Relaxed crystal structures

RaGa2Te4 (I422), relaxed in r2SCAN+rVV10:
{"group": "I422", "cell": {"a": 8.681, "c": 6.738}, "sites": [["Ra", "2a", 0, 0, 0], ["Ga", "4c", 0, 0.5, 0], ["Te", "8j", 0.1655, 0.6655, 0.25]]}

BeGa2Te4 (I-4), relaxed in r2SCAN+rVV10:
{"group": "I-4", "cell": {"a": 5.818, "c": 11.712}, "sites": [["Be", "2a", 0, 0, 0], ["Ga", "2b", 0, 0, 0.5], ["Ga", "2c", 0, 0.5, 0.25], ["Te", "8g", 0.2551, 0.2196, 0.1281]]}

BeAl2Te4 (I-4), relaxed in r2SCAN+rVV10:
{"group": "I-4", "cell": {"a": 5.85, "c": 11.732}, "sites": [["Be", "2a", 0, 0, 0], ["Al", "2b", 0, 0, 0.5], ["Al", "2c", 0, 0.5, 0.25], ["Te", "8g", 0.2531, 0.2227, 0.1274]]}

BeAl2Se4 (Fd-3m), relaxed in r2SCAN+rVV10:
{"group": "Fd-3m", "origin": 2, "cell": {"a": 10.278}, "sites": [["Be", "8a", 0.125, 0.125, 0.125], ["Al", "16d", 0.5, 0.5, 0.5], ["Se", "32e", 0.2535, 0.2535, 0.2535]]}

BeB2Te4 (I-4), relaxed in r2SCAN+rVV10:
{"group": "I-4", "cell": {"a": 5.442, "c": 10.505}, "sites": [["Be", "2a", 0, 0, 0], ["B", "2b", 0, 0, 0.5], ["B", "2c", 0, 0.5, 0.25], ["Te", "8g", 0.262, 0.263, 0.1313]]}

MgAl2Te4 (Fd-3m), relaxed in r2SCAN+rVV10:
{"group": "Fd-3m", "origin": 2, "cell": {"a": 11.714}, "sites": [["Mg", "8a", 0.125, 0.125, 0.125], ["Al", "16d", 0.5, 0.5, 0.5], ["Te", "32e", 0.261, 0.261, 0.261]]}
